Relaxed structures from a DFT study of one Kr atom in amorphous SiO2 with one OH group to six Si (modelled as Si36O75H6)

They can include metastable forms, forms that only their symmetry keeps from distorting, and reference structures, such as a clean host or a free molecule. Many lattices were held, and may come from another functional. Learned potentials proposed many of the starting structures, and made any amorphous part.

A cell of the film with one added Kr (6 H, 1 Kr, 75 O and 36 Si atoms), relaxed in r2SCAN+rVV10:
118
Lattice="12.1212 -0.1404 -0.359 -0.1419 11.7578 -0.3131 -0.3611 -0.3112 11.8695" pbc="T T T"
O 7.935 0.897 -0.198
O 9.244 9.578 -0.212
O 0.396 0.018 0.013
Si 1.906 0.565 0.183
Si 7.588 4.312 0.205
O 10.481 1.383 0.271
O 8.772 3.298 0.615
O 7.909 5.844 0.573
Si 8.974 1.697 0.747
O 1.743 2.073 0.73
Si 2.21 3.609 0.761
O 6.252 3.757 0.908
O 2.517 11.328 0.911
O 3.427 7.643 1.158
Si 9.739 9.236 1.287
O 11.355 9.24 1.306
O 3.704 3.576 1.351
O 1.273 4.573 1.661
O 9.343 7.732 1.726
Si 5.079 4.16 1.92
Si 8.008 6.833 1.854
O 6.806 7.934 1.875
O 5.003 5.758 2.017
O 8.819 1.198 2.269
O 0.429 7.05 2.259
O 9.119 10.335 2.292
Si 2.093 10.93 2.436
Si 3.944 6.887 2.486
O 1.619 9.393 2.626
Si 0.212 8.597 2.683
Si 1.196 5.728 2.795
O 5.752 10.209 2.763
O 1.011 0.158 3.119
O 8.028 5.847 3.134
Si 6.116 8.682 3.131
O 2.696 6.183 3.234
Si 9.267 0.037 3.313
O 5.409 3.535 3.356
O 3.336 11.129 3.423
O 4.728 7.9 3.473
O 5.589 0.945 3.749
Si 4.909 11.195 3.738
O 11.649 8.52 3.792
O 10.765 0.311 3.861
O 0.332 2.522 4.054
O 0.396 5.15 4.066
H 7.957 6.135 4.052
O 3.297 2.292 4.248
Si 0.177 0.929 4.25
Si 4.92 2.329 4.284
O 7.133 8.668 4.382
H 7.477 0.635 4.456
O 8.242 0.048 4.564
H 2.841 1.859 4.984
Si 0.216 3.843 4.982
O 10.85 3.652 5.284
Si 11.149 8.679 5.308
O 5.051 10.808 5.299
O 9.556 9.006 5.394
O 0.838 0.571 5.693
Si 8.014 8.633 5.72
H 5.913 10.697 5.726
O 5.478 2.559 5.775
O 11.457 7.304 6.101
O 1.336 3.893 6.152
O 7.919 7.09 6.229
O -0.127 9.999 6.362
O 4.67 4.973 6.646
Si 0.363 11.484 6.719
Si 10.368 3.993 6.787
O 8.919 4.71 6.793
O 7.343 9.634 6.825
Si 4.842 3.4 6.992
H 5.283 5.599 7.056
O 3.367 2.765 7.319
O 11.489 5.009 7.401
Si 8.449 6.138 7.432
O 11.434 0.3 7.508
Si 1.926 3.475 7.596
Si 11.31 6.606 7.553
O 1.715 11.51 7.609
O 10.351 2.682 7.724
O 9.781 6.824 8.073
O 5.872 3.196 8.216
Si 11.532 1.724 8.274
O 0.872 2.484 8.321
Si 7.167 9.758 8.443
O 7.219 5.973 8.455
O 2.232 4.682 8.641
O 0.271 7.31 8.949
O 3.52 10.198 8.931
O 7.029 11.32 8.911
O 5.826 9.002 8.975
O 8.461 9.033 9.091
Si 2.079 10.892 9.052
H 7.257 5.334 9.188
O 0.901 9.829 9.357
Si 5.646 3.112 9.8
O 11.346 1.496 9.857
Si 4.657 9.622 9.925
O 9.834 11.018 9.894
Si 0.326 8.497 10.047
Si 2.855 4.645 10.134
O 5.644 1.559 10.23
O 4.262 3.842 10.181
O 10.926 8.605 10.161
Si 9.556 9.454 10.199
O 6.913 3.913 10.47
O 2.263 0.211 10.591
Si 6.474 0.215 10.561
O 3.1 6.146 10.647
O 5.309 10.836 10.795
Si 10.895 0.369 10.923
Kr 10.642 5.007 10.87
O 3.985 8.559 10.916
O 1.831 3.885 11.125
O 1.347 8.057 11.221
Si 2.868 7.524 11.447

A cell of the film with one added Kr (6 H, 1 Kr, 75 O and 36 Si atoms), relaxed in r2SCAN+rVV10:
118
Lattice="12.1212 -0.1404 -0.359 -0.1419 11.7578 -0.3131 -0.3611 -0.3112 11.8695" pbc="T T T"
O 9.322 9.801 -0.23
O 7.887 0.876 -0.135
O 0.472 0.236 0.02
Si 2.024 0.66 0.133
O 10.461 1.511 0.108
Si 7.441 4.319 0.335
O 8.691 3.323 0.528
Si 2.203 3.786 0.589
O 7.837 5.848 0.637
Si 8.978 1.738 0.693
O 2.061 2.184 0.678
O 2.557 11.356 0.849
O 3.737 4.156 0.919
O 3.527 7.455 1.135
O 6.296 3.733 1.305
Si 9.732 9.345 1.264
O 11.345 9.35 1.359
O 1.257 4.624 1.595
O 9.313 7.817 1.561
Si 8.037 6.879 1.87
Si 4.929 4.209 1.991
O 6.793 7.924 1.966
O 8.962 1.261 2.229
O 0.42 7.121 2.16
O 9.072 10.381 2.308
Si 2.151 10.954 2.38
O 5.085 5.739 2.462
Si 3.96 6.9 2.588
O 1.622 9.433 2.597
Si 1.17 5.797 2.711
Si 0.209 8.644 2.673
O 5.922 10.27 2.891
O 1.126 0.233 3.099
O 4.582 3.256 3.211
O 8.252 5.957 3.18
Si 6.131 8.703 3.212
Si 9.332 0.098 3.303
O 2.637 6.249 3.254
O 3.446 11.068 3.303
O 4.66 8.051 3.482
O 10.856 0.256 3.824
O 11.666 8.458 3.797
Si 4.954 11.189 3.811
O 0.341 5.196 3.942
O 5.638 0.965 3.97
O 0.292 2.539 4.053
H 8.035 6.233 4.077
Si 0.251 0.937 4.244
H 7.511 0.698 4.427
Si 4.744 2.251 4.436
O 7.112 8.573 4.486
O 8.342 0.213 4.572
O 3.229 1.805 4.77
Si 0.159 3.916 4.882
O 10.782 3.868 5.143
Si 11.157 8.649 5.311
O 9.566 9.007 5.405
O 4.958 10.743 5.368
H 3.001 1.383 5.607
O 0.882 0.535 5.689
O 5.52 2.954 5.666
Si 8.041 8.603 5.79
H 5.787 10.597 5.846
O 1.262 3.983 6.065
O 11.417 7.296 6.158
O 8.006 7.072 6.337
O -0.073 9.949 6.339
Si 10.432 4.024 6.706
Si 0.467 11.411 6.7
O 8.953 4.659 6.905
O 4.901 5.262 6.881
O 7.352 9.616 6.879
Si 4.928 3.652 7
O 3.432 3.042 7.187
O 10.626 2.599 7.411
O 11.522 5.008 7.412
H 5.543 5.757 7.416
Si 1.942 3.6 7.469
Si 8.499 6.099 7.534
O 1.854 11.392 7.545
O 11.611 0.223 7.576
Si 11.332 6.596 7.615
Si 11.734 1.718 8.176
O 1.082 2.45 8.222
O 9.821 6.761 8.211
O 5.826 3.196 8.268
O 2.128 4.832 8.509
O 7.235 5.956 8.526
Si 7.209 9.745 8.502
O 0.3 7.311 8.995
O 3.595 10.117 8.963
Si 2.17 10.851 9.036
O 6.992 11.297 8.968
O 5.914 8.938 9.073
O 8.563 9.092 9.1
Kr 8.511 2.29 9.189
H 7.209 5.358 9.29
O 0.976 9.822 9.392
O 11.483 1.619 9.768
Si 5.447 3.07 9.831
O 9.993 11.095 9.791
O 3.966 3.658 10.031
Si 2.701 4.673 10.011
Si 4.715 9.559 9.986
Si 0.392 8.499 10.091
O 11.004 8.661 10.221
Si 9.663 9.562 10.186
O 5.556 1.52 10.279
O 2.341 0.229 10.523
Si 6.432 0.198 10.617
O 3.13 6.119 10.563
O 6.502 3.995 10.675
Si 10.975 0.505 10.831
O 5.304 10.796 10.864
O 1.56 4.01 10.956
O 4.054 8.493 10.977
O 1.416 8.03 11.255
Si 2.927 7.447 11.451

A cell of the film with one added Kr (6 H, 1 Kr, 75 O and 36 Si atoms), relaxed in r2SCAN+rVV10:
118
Lattice="11.6697 0.0801 -0.1627 0.0801 11.7104 -0.3259 -0.1618 -0.3244 12.2447" pbc="T T T"
O 9.505 11.69 -0.365
H 11.363 4.429 -0.259
O 7.927 6.948 -0.244
O 1.935 2.804 -0.009
Si 1.899 4.394 0.215
O 1.671 8.544 0.171
Si 1.667 1.246 0.271
O 0.093 1.002 0.353
Si 5.311 2.564 0.494
O 9.582 2.541 0.563
O 4.808 1.032 0.737
O 6.906 2.626 0.72
Si 10.28 1.07 0.8
Si 8.259 7.095 1.33
O 4.579 3.507 1.565
O 9.677 6.338 1.63
O 2.358 0.766 1.657
O 2.201 4.699 1.774
Si 1.308 8.6 1.756
O 8.447 8.601 1.944
O 4.274 10.617 1.855
Si 3.92 0.47 1.991
O 0.347 9.879 2.003
O 7.011 6.402 2.131
O 0.545 7.208 2.12
O 10.324 0.777 2.381
Si 3.647 4.48 2.458
O 4.398 5.885 2.552
O 5.269 8.338 2.602
Si 10.881 6.735 2.668
O 2.648 8.716 2.669
H 0.439 10.438 2.788
Si 5.655 6.804 2.925
Si 4.095 9.399 2.905
O 4.313 1.247 3.331
O 11.225 5.405 3.501
Si 8.993 8.814 3.474
O 10.322 7.902 3.653
O 11.111 2.839 3.84
Si 10.744 1.267 3.857
O 3.402 3.741 3.864
O 9.292 10.334 3.885
Si 3.851 2.305 4.449
O 4.248 9.937 4.433
O 0.416 0.353 4.473
Si 10.744 4.258 4.509
O 5.88 6.609 4.519
O 7.889 8.274 4.506
O 7.078 -0.032 4.927
O 9.554 1.031 4.926
O 9.147 4.319 4.859
Si 8.71 11.438 4.933
O 2.607 1.693 5.259
O 5.16 2.52 5.343
Si 6.995 7.34 5.439
H 6.38 0.104 5.581
Si 1.478 0.629 5.682
O 2.25 10.934 5.775
O 11.521 4.452 5.919
Si 3.783 10.403 5.911
Si 8.355 4.684 6.233
O 7.856 6.206 6.173
O 7.135 3.693 6.539
O 6.326 8.295 6.529
O 8.918 11.011 6.491
Si 5.588 3.286 6.686
O 4.618 -0.055 6.782
O 0.695 1.3 6.905
O 4.626 4.578 6.859
O 3.951 9.202 6.986
O 9.396 4.602 7.482
Si 11.022 4.619 7.452
Si 5.186 8.367 7.656
O 11.148 10.385 7.744
O 2.42 5.798 7.829
Si 9.821 11.315 7.797
O 5.413 2.222 7.893
O 1.086 8.173 7.875
Si 3.994 5.479 8.042
O 10.158 1.175 8.098
O 11.537 5.982 8.104
O 4.719 6.905 8.111
Si 4.783 0.773 8.198
Si -0.026 1.716 8.28
O 11.578 3.385 8.317
Si 1.256 6.685 8.515
Kr 9.051 7.995 8.619
Si 0.68 9.533 8.664
O 1.973 10.504 8.703
O 5.841 9.067 8.94
O 3.358 0.935 8.951
H 8.089 5.43 9.072
O 5.779 -0.034 9.162
O 9.055 11.066 9.185
O 4.203 4.593 9.365
O 0.805 1.149 9.53
O 7.251 5.598 9.529
Si 2.123 0.23 9.715
Si 5.808 10.394 9.843
O 1.509 6.89 10.108
O 0.278 9.186 10.202
O 4.445 10.28 10.683
O 7.944 1.416 10.807
O 7.097 10.586 10.799
Si 8.308 -0.18 10.898
Si 4.358 4.343 10.932
Si 7.173 5.386 11.127
Si 0.631 7.867 11.095
O 2.234 0.11 11.323
O 4.73 2.775 11.257
H 4.268 10.959 11.348
O 10.893 7.268 11.351
O 8.039 4.044 11.493
O 5.598 5.221 11.508
O 2.946 4.734 11.617
H 11 6.366 11.698
Si 8.034 2.519 12.002
O 0.272 4.639 12.035

A cell of the film with one added Kr (6 H, 1 Kr, 75 O and 36 Si atoms), relaxed in r2SCAN+rVV10:
118
Lattice="11.6697 0.0801 -0.1627 0.0801 11.7104 -0.3259 -0.1618 -0.3244 12.2447" pbc="T T T"
O 9.539 11.655 -0.349
O 7.949 6.882 -0.16
O 1.958 2.798 -0.039
Si 1.959 4.399 0.106
O 1.473 8.596 0.189
Si 1.676 1.251 0.286
O 0.111 0.991 0.415
Si 5.349 2.545 0.449
O 9.586 2.506 0.591
O 6.944 2.648 0.623
O 4.867 1.013 0.752
Si 10.287 1.051 0.833
Si 8.251 7.048 1.411
O 4.605 3.521 1.489
O 2.243 4.787 1.646
O 2.401 0.787 1.663
O 9.659 6.289 1.742
Si 1.233 8.605 1.793
O 4.287 10.582 1.842
Si 3.953 0.443 1.987
O 8.444 8.567 1.991
O 0.294 9.876 2.134
O 6.995 6.378 2.207
O 0.499 7.198 2.158
O 10.299 0.765 2.417
Si 3.643 4.468 2.388
O 4.41 5.842 2.642
O 2.634 8.686 2.608
O 5.253 8.31 2.723
Si 10.868 6.717 2.757
Si 4.063 9.378 2.904
H 0.411 10.42 2.926
Si 5.653 6.773 3.021
O 4.351 1.2 3.336
Si 8.984 8.811 3.518
O 11.257 5.421 3.621
O 3.293 3.657 3.731
O 10.311 7.9 3.726
Si 10.705 1.271 3.889
O 11.055 2.847 3.88
O 9.272 10.338 3.904
Si 3.83 2.29 4.395
O 4.135 9.957 4.418
O 0.383 0.37 4.511
Si 10.725 4.257 4.584
O 5.915 6.568 4.609
O 7.873 8.29 4.553
O 9.129 4.376 4.92
O 7.048 -0.031 4.965
O 9.514 1.032 4.958
Si 8.68 11.431 4.958
O 2.616 1.676 5.248
O 5.138 2.618 5.256
Si 7.005 7.359 5.512
H 6.334 0.016 5.615
Si 1.454 0.666 5.706
O 2.197 10.971 5.845
Si 3.731 10.428 5.905
O 11.493 4.384 6.011
Si 8.331 4.729 6.295
O 7.902 6.279 6.293
O 7.072 3.775 6.541
O 8.9 10.987 6.51
Si 5.525 3.35 6.626
O 6.304 8.329 6.566
O 4.609 -0.037 6.71
O 4.549 4.636 6.787
O 0.688 1.399 6.906
O 3.917 9.236 6.982
Si 10.978 4.578 7.532
O 9.354 4.566 7.551
Si 5.139 8.401 7.668
O 11.16 10.318 7.673
O 5.323 2.268 7.812
Si 9.84 11.253 7.796
O 1.09 8.111 7.9
Si 3.98 5.485 8.037
O 2.38 5.723 7.956
Si 4.796 0.783 8.128
O 10.185 1.111 8.132
O 4.648 6.94 8.104
O 11.479 5.953 8.176
Si -0.018 1.696 8.318
O 11.522 3.361 8.441
Si 1.212 6.643 8.587
Si 0.654 9.479 8.663
O 1.959 10.423 8.771
O 3.393 0.841 8.937
O 5.906 0.003 8.995
O 5.772 9.108 8.96
H 8.214 5.636 9.073
O 9.124 10.947 9.2
O 4.356 4.561 9.295
O 0.861 1.106 9.515
O 7.386 5.775 9.554
Si 2.164 0.161 9.739
Si 5.852 10.5 9.756
O 1.407 6.874 10.181
O 0.135 9.133 10.166
O 4.471 10.614 10.562
O 8.061 1.389 10.757
O 7.111 10.626 10.758
Si 8.379 -0.214 10.89
Si 4.461 4.244 10.854
H -0.027 4.324 11.097
Si 7.286 5.36 11.11
Si 0.472 7.852 11.115
O 4.748 2.661 11.184
O 2.211 0.084 11.349
O 10.728 7.247 11.343
H 4.447 11.238 11.306
O 8.178 4.015 11.382
O 3.042 4.66 11.496
O 5.732 5.041 11.463
H 10.805 6.415 11.835
Kr 4.379 7.772 11.757
Si 8.11 2.507 11.944
O 0.356 4.676 11.913

A cell of the film with one added Kr (6 H, 1 Kr, 75 O and 36 Si atoms), relaxed in r2SCAN+rVV10:
118
Lattice="11.6697 0.0801 -0.1627 0.0801 11.7104 -0.3259 -0.1618 -0.3244 12.2447" pbc="T T T"
O 9.588 11.648 -0.397
O 7.989 6.866 -0.156
O 2.013 2.856 -0.105
Si 1.642 1.328 0.238
Si 1.949 4.445 0.153
O 1.644 8.46 0.172
O 0.061 1.157 0.29
Si 5.253 2.593 0.465
O 9.475 2.493 0.618
O 6.847 2.633 0.646
O 4.692 1.079 0.719
Si 10.278 1.082 0.787
Si 8.254 7.026 1.422
O 4.568 3.564 1.545
O 2.263 0.869 1.667
O 2.182 4.744 1.722
Si 1.265 8.551 1.75
Kr 7.238 11.423 1.731
O 9.641 6.241 1.784
O 4.101 10.629 1.819
Si 3.811 0.499 1.976
O 8.486 8.54 1.998
O 0.31 9.84 1.964
O 0.491 7.167 2.113
O 6.957 6.406 2.197
O 10.393 0.749 2.361
Si 3.61 4.508 2.446
O 4.35 5.912 2.62
O 5.218 8.376 2.598
O 2.591 8.67 2.681
H 0.394 10.411 2.739
Si 10.88 6.694 2.751
Si 4.013 9.412 2.886
Si 5.603 6.847 2.973
O 4.256 1.239 3.318
Si 9.021 8.79 3.525
O 11.296 5.411 3.619
O 10.354 7.888 3.725
Si 10.747 1.258 3.847
O 11.074 2.838 3.834
O 3.336 3.729 3.826
O 9.3 10.318 3.916
Si 3.822 2.313 4.431
O 4.17 9.974 4.405
O 0.419 0.368 4.497
Si 10.745 4.237 4.557
O 5.827 6.699 4.574
O 7.903 8.269 4.55
O 9.543 1.019 4.903
O 9.148 4.366 4.888
Si 8.734 11.423 4.976
O 7.09 0.006 5.107
O 2.609 1.712 5.294
O 5.156 2.538 5.283
Si 6.979 7.376 5.49
Si 1.464 0.665 5.712
H 6.41 -0.099 5.787
O 2.225 10.973 5.838
Si 3.752 10.412 5.904
O 11.507 4.342 5.987
O 7.816 6.221 6.226
Si 8.331 4.704 6.255
O 7.119 3.695 6.522
O 9.005 10.96 6.506
Si 5.576 3.269 6.644
O 6.354 8.357 6.585
O 4.632 -0.079 6.77
O 4.595 4.549 6.811
O 0.664 1.369 6.909
O 3.927 9.189 6.949
O 9.363 4.603 7.513
Si 10.987 4.589 7.497
Si 5.152 8.372 7.655
O 11.212 10.34 7.745
O 2.39 5.733 7.83
Si 9.88 11.254 7.824
O 5.41 2.204 7.851
O 1.138 8.137 7.883
Si 3.979 5.454 7.995
O 4.687 6.888 8.031
O 11.499 5.979 8.101
Si 4.819 0.746 8.185
O 10.185 1.123 8.171
Si -0.021 1.712 8.321
O 11.519 3.38 8.427
Si 1.244 6.644 8.513
Si 0.73 9.491 8.682
O 2.021 10.459 8.755
O 3.415 0.884 8.979
O 5.727 9.04 8.991
O 5.854 -0.067 9.106
H 8.226 5.592 9.07
O 9.104 10.94 9.189
O 4.24 4.589 9.32
O 0.872 1.139 9.516
O 7.406 5.786 9.546
Si 2.17 0.196 9.744
Si 5.827 10.399 9.838
O 1.469 6.818 10.112
O 0.279 9.125 10.2
Si 8.441 11.459 10.562
O 4.484 10.431 10.715
O 7.968 1.339 10.788
O 7.14 10.524 10.772
Si 4.405 4.366 10.889
H -0.043 4.311 11.149
Si 7.253 5.387 11.102
Si 0.596 7.803 11.098
O 4.707 2.79 11.218
O 10.829 7.254 11.338
O 2.205 0.104 11.354
O 8.044 3.98 11.376
O 5.667 5.225 11.432
H 4.415 11.118 11.396
O 3.025 4.8 11.604
H 10.888 6.412 11.818
Si 8.003 2.477 11.958
O 0.327 4.682 11.963

A cell of the film with one added Kr (6 H, 1 Kr, 75 O and 36 Si atoms), relaxed in r2SCAN+rVV10:
118
Lattice="11.6697 0.0801 -0.1627 0.0801 11.7104 -0.3259 -0.1618 -0.3244 12.2447" pbc="T T T"
O 9.53 11.653 -0.384
O 7.974 6.899 -0.207
O 1.968 2.774 -0.077
Si 1.951 4.371 0.13
O 1.532 8.582 0.182
Si 1.682 1.227 0.258
O 0.114 0.975 0.387
Si 5.358 2.531 0.451
O 9.592 2.508 0.523
O 4.862 0.998 0.711
O 6.95 2.624 0.661
Si 10.283 1.05 0.791
Si 8.272 7.055 1.365
O 4.599 3.478 1.503
O 2.406 0.765 1.635
O 2.229 4.707 1.684
O 9.684 6.298 1.685
Si 1.249 8.607 1.779
O 4.319 10.589 1.826
Si 3.964 0.443 1.961
O 8.457 8.567 1.96
O 0.274 9.856 2.102
O 7.019 6.373 2.158
O 0.528 7.19 2.151
O 10.287 0.778 2.38
Si 3.657 4.444 2.395
O 4.423 5.832 2.553
O 5.253 8.295 2.631
O 2.638 8.737 2.599
Si 10.88 6.707 2.723
Si 5.661 6.765 2.948
Si 4.091 9.381 2.879
H 0.396 10.423 2.876
O 4.353 1.209 3.307
Si 8.991 8.793 3.491
O 11.226 5.391 3.575
O 10.315 7.879 3.7
O 3.367 3.68 3.779
Si 10.693 1.253 3.863
O 11.056 2.826 3.877
O 9.28 10.319 3.881
Si 3.841 2.268 4.4
O 4.2 9.924 4.408
O 0.364 0.339 4.483
O 5.9 6.562 4.541
O 7.875 8.266 4.519
Si 10.704 4.24 4.559
O 7.039 -0.072 4.915
O 9.501 1.011 4.931
O 9.106 4.334 4.899
Si 8.669 11.408 4.928
Kr 2.303 6.761 5.053
O 2.591 1.657 5.2
O 5.135 2.517 5.307
Si 6.988 7.336 5.461
H 6.331 0.043 5.564
Si 1.45 0.626 5.668
O 2.214 10.931 5.776
Si 3.751 10.399 5.885
O 11.471 4.403 5.983
O 7.867 6.242 6.244
Si 8.304 4.697 6.27
O 7.053 3.74 6.545
O 6.286 8.3 6.519
O 8.872 10.959 6.48
O 4.603 -0.059 6.724
Si 5.518 3.278 6.663
O 4.509 4.54 6.812
O 0.699 1.334 6.894
O 3.921 9.224 6.985
O 9.329 4.556 7.527
Si 10.953 4.563 7.509
Si 5.138 8.355 7.64
O 11.107 10.25 7.678
Si 9.804 11.214 7.774
O 5.358 2.201 7.863
O 1.081 8.067 7.922
Si 3.958 5.433 8.042
O 2.354 5.652 8.016
O 4.62 6.89 8.03
O 10.167 1.066 8.086
Si 4.774 0.73 8.161
O 11.455 5.922 8.188
Si -0.042 1.66 8.283
O 11.494 3.324 8.386
Si 1.193 6.599 8.613
Si 0.627 9.443 8.66
O 1.912 10.42 8.723
O 3.352 0.828 8.933
O 5.8 9.01 8.946
H 8.167 5.572 9.043
O 5.803 -0.087 9.084
O 9.066 10.941 9.174
O 4.359 4.557 9.322
O 0.811 1.093 9.514
O 7.351 5.76 9.527
Si 2.112 0.147 9.711
Si 5.814 10.369 9.806
O 1.391 6.836 10.203
O 0.147 9.119 10.179
O 4.449 10.318 10.65
Si 8.412 11.473 10.551
O 7.987 1.362 10.753
O 7.095 10.563 10.774
Si 4.453 4.29 10.889
Si 7.248 5.383 11.092
Si 0.491 7.843 11.134
O 4.794 2.716 11.201
H -0.074 4.286 11.173
O 2.216 0.052 11.319
H 4.333 10.994 11.331
O 8.089 4.003 11.364
O 10.743 7.268 11.396
O 3.027 4.674 11.537
O 5.68 5.17 11.482
Si 8.076 2.493 11.928
H 10.806 6.432 11.883
O 0.341 4.651 11.966

A cell of the film with one added Kr (6 H, 1 Kr, 75 O and 36 Si atoms), relaxed in r2SCAN+rVV10:
118
Lattice="11.6697 0.0801 -0.1627 0.0801 11.7104 -0.3259 -0.1618 -0.3244 12.2447" pbc="T T T"
O 9.514 11.735 -0.316
O 2.134 2.647 -0.103
Si 2.116 4.265 -0.124
O 8.048 6.905 -0.057
O 1.493 8.601 0.244
Si 1.729 1.124 0.287
Si 5.51 2.538 0.333
O 0.159 0.912 0.518
O 9.728 2.59 0.475
O 4.946 1.034 0.644
O 7.097 2.58 0.592
Si 10.305 1.106 0.871
O 4.808 3.58 1.331
O 2.538 4.894 1.307
Si 8.364 7.027 1.509
O 2.524 0.648 1.616
O 9.793 6.312 1.839
O 4.505 10.582 1.812
Si 4.099 0.429 1.917
Si 1.358 8.546 1.855
O 8.482 8.534 2.121
Si 3.841 4.541 2.193
O 7.121 6.327 2.286
O 0.676 7.123 2.305
O 0.445 9.826 2.255
O 10.164 0.919 2.475
Kr 0.739 3.128 2.545
O 4.535 5.928 2.538
O 2.827 8.636 2.526
O 5.429 8.353 2.829
Si 10.981 6.748 2.874
Si 4.201 9.403 2.886
Si 5.774 6.786 3.054
O 4.48 1.262 3.229
H 0.195 9.997 3.171
O 3.487 3.739 3.544
Si 9.041 8.748 3.638
O 10.486 8.029 3.743
O 11.185 5.502 3.874
Si 10.35 1.411 4.012
O 9.2 10.288 4.007
O 10.311 3.015 4.13
Si 3.897 2.351 4.26
O 4.081 10.048 4.369
O 5.978 6.511 4.639
O 0.103 0.729 4.717
O 8.092 8.047 4.729
O 6.908 11.33 4.72
Si 10.415 4.451 4.818
O 9.142 0.98 4.99
O 2.57 1.776 4.972
Si 8.475 11.309 5.04
O 5.138 2.611 5.246
O 8.903 4.908 5.197
H 6.205 11.579 5.338
Si 6.934 7.39 5.61
Si 1.409 0.896 5.66
O 2.087 11.128 5.687
Si 3.6 10.539 5.823
O 11.268 4.365 6.198
O 6.103 8.56 6.316
Si 5.434 3.359 6.634
Si 8.12 4.934 6.626
O 8.767 10.887 6.588
O 4.484 0.047 6.681
O 6.979 3.809 6.709
O 4.436 4.638 6.684
O 7.507 6.419 6.768
O 3.745 9.365 6.932
O 1.006 1.675 7.018
Si 5.016 8.524 7.511
O 11.07 10.045 7.609
Si 10.826 4.562 7.743
Si 9.884 11.145 7.726
O 10.368 0.931 7.786
O 5.14 2.303 7.825
O 9.214 4.704 7.803
O 4.555 7.028 7.855
Si 4.024 5.522 7.97
O 1.114 7.957 7.96
Si 4.68 0.798 8.133
O 2.415 5.591 8.118
Si 0.026 1.687 8.297
O 11.502 5.85 8.407
O 11.303 3.269 8.586
Si 1.255 6.528 8.724
Si 0.601 9.334 8.653
O 1.834 10.375 8.696
O 5.747 9.137 8.807
O 5.821 0.034 8.971
O 3.308 0.77 8.988
O 4.722 4.712 9.176
O 9.33 11.045 9.228
H 8.205 6.355 9.308
O 0.774 1.052 9.566
Si 2.059 0.071 9.734
O 7.377 6.012 9.662
Si 5.868 10.483 9.686
O 0.119 9.032 10.183
O 1.515 6.848 10.29
O 4.552 10.444 10.605
O 7.195 10.646 10.597
O 8.151 1.448 10.671
Si 4.639 4.252 10.707
Si 8.451 -0.155 10.853
O 5.023 2.686 11.044
H 0.009 3.966 11.032
O 3.094 4.461 11.103
Si 7.31 5.46 11.172
Si 0.52 7.801 11.177
O 2.146 -0.108 11.33
O 8.17 4.074 11.341
H 4.495 11.121 11.296
O 10.822 7.108 11.413
O 5.742 5.15 11.502
O 0.464 4.457 11.732
H 10.963 6.205 11.744
Si 8.212 2.554 11.872

A cell of the film with one added Kr (6 H, 1 Kr, 75 O and 36 Si atoms), relaxed in r2SCAN+rVV10:
118
Lattice="12.0737 -0.1073 0.0112 -0.1102 12.2191 0.2477 0.0128 0.2441 11.6212" pbc="T T T"
O 5.66 4.129 0.236
O 10.555 4.147 0.234
Si 4.089 4.448 0.215
Si 12.008 3.469 0.322
O 5.142 8.585 0.617
O 11.834 1.923 0.708
O 7.683 2.507 0.674
Si 11.215 7.575 0.662
O 2.618 9.265 0.775
O 5.709 0.738 0.947
Si 7.316 0.947 0.899
Si 7.137 4.011 0.866
O 7.742 8.398 0.921
O 10.343 8.802 1.249
O 0.824 4.333 1.461
Si 4.017 9.209 1.58
O 3.471 4.249 1.695
O 3.232 0.674 1.829
H 0.083 5.957 1.828
O 11.79 6.747 1.941
O 10.246 12.16 1.879
Si 4.711 0.044 2.014
Si 11.44 1.06 2.017
Si 8.889 8.765 1.96
O 4.522 10.676 2.034
O 7.936 0.516 2.36
O 7.109 4.462 2.411
O 0.682 0.391 2.501
Si 2.079 4.066 2.495
O 8.529 10.219 2.539
Si 2.106 0.98 2.945
O 3.789 8.286 2.882
Si 9.048 11.7 2.858
O 1.975 2.587 3.113
O 8.904 7.659 3.141
H 0.738 7.813 3.081
O 10.853 2.05 3.164
O 5.258 0.391 3.489
O 1.94 5.153 3.653
O 1.202 8.446 3.662
Si 7.298 3.943 3.929
O 8.809 3.419 4.105
Si 2.735 8.324 4.126
O 6.258 2.745 4.18
O 2.479 0.282 4.337
O 9.622 11.69 4.38
Si 10.253 2.805 4.455
Si 5.685 1.353 4.712
Si 9.482 7.655 4.654
O 10.679 6.589 4.782
O 11.245 4.02 4.851
O 6.991 5.141 4.949
O 10.035 9.137 4.99
O 3.046 9.639 5.011
O 3.022 7.026 5.057
Si 2.257 5.615 5.188
Si 9.544 10.564 5.542
O 6.8 0.593 5.618
O 4.361 1.615 5.612
O 10.116 1.82 5.734
Si 11.347 5.418 5.667
O 8.296 7.302 5.682
O 5.474 10.475 5.668
Si 3.059 0.662 5.792
O 3.203 4.563 5.95
O 0.829 5.809 5.939
O 8.014 10.504 6.035
Si 7.251 6.167 6.166
Si 3.981 10.125 6.214
Si 6.658 11.287 6.402
O 1.898 1.485 6.537
O 5.856 6.857 6.583
H 2.892 4.04 6.7
O 3.393 11.523 6.804
O 10.45 10.895 6.853
O 10.565 5.336 7.08
H 0.315 10.419 7.099
O 4.191 8.942 7.296
Si 10.181 1.934 7.35
O 7.923 5.383 7.425
Si 5.318 7.857 7.737
O 1.04 10.488 7.737
O 11.736 2.163 7.759
Si 1.209 1.858 7.941
O 9.299 3.179 7.869
O 9.571 0.596 8.031
Si 9.327 4.793 7.967
O 6.489 11.249 8.031
O 6.653 8.658 8.221
Si 9.934 11.266 8.375
O 2.058 3.129 8.493
Kr 5.925 2.476 8.739
O 1.315 0.588 8.921
O 4.588 6.956 8.854
Si 7.152 10.036 8.898
O 8.759 10.271 8.858
Si 0.722 11.255 9.129
O 2.345 5.643 9.271
O 11.182 11.106 9.374
O 9.563 5.221 9.498
Si 2.105 4.12 9.765
Si 3.362 6.777 9.87
O 2.622 8.18 10.095
O 1.517 10.558 10.325
O 0.675 3.983 10.51
O 6.712 9.998 10.471
O 6.648 7.354 10.602
O 3.304 3.719 10.793
H 7.091 6.58 10.988
Si 9.631 5.455 11.079
Si 1.792 9.166 11.067
O 7.971 0.316 11.325
O 3.855 6.209 11.317
H 7.392 11.743 11.262
O 10.232 6.921 11.365
O 0.376 8.464 11.387
Si 6.56 8.695 11.478
O 8.124 5.286 11.679
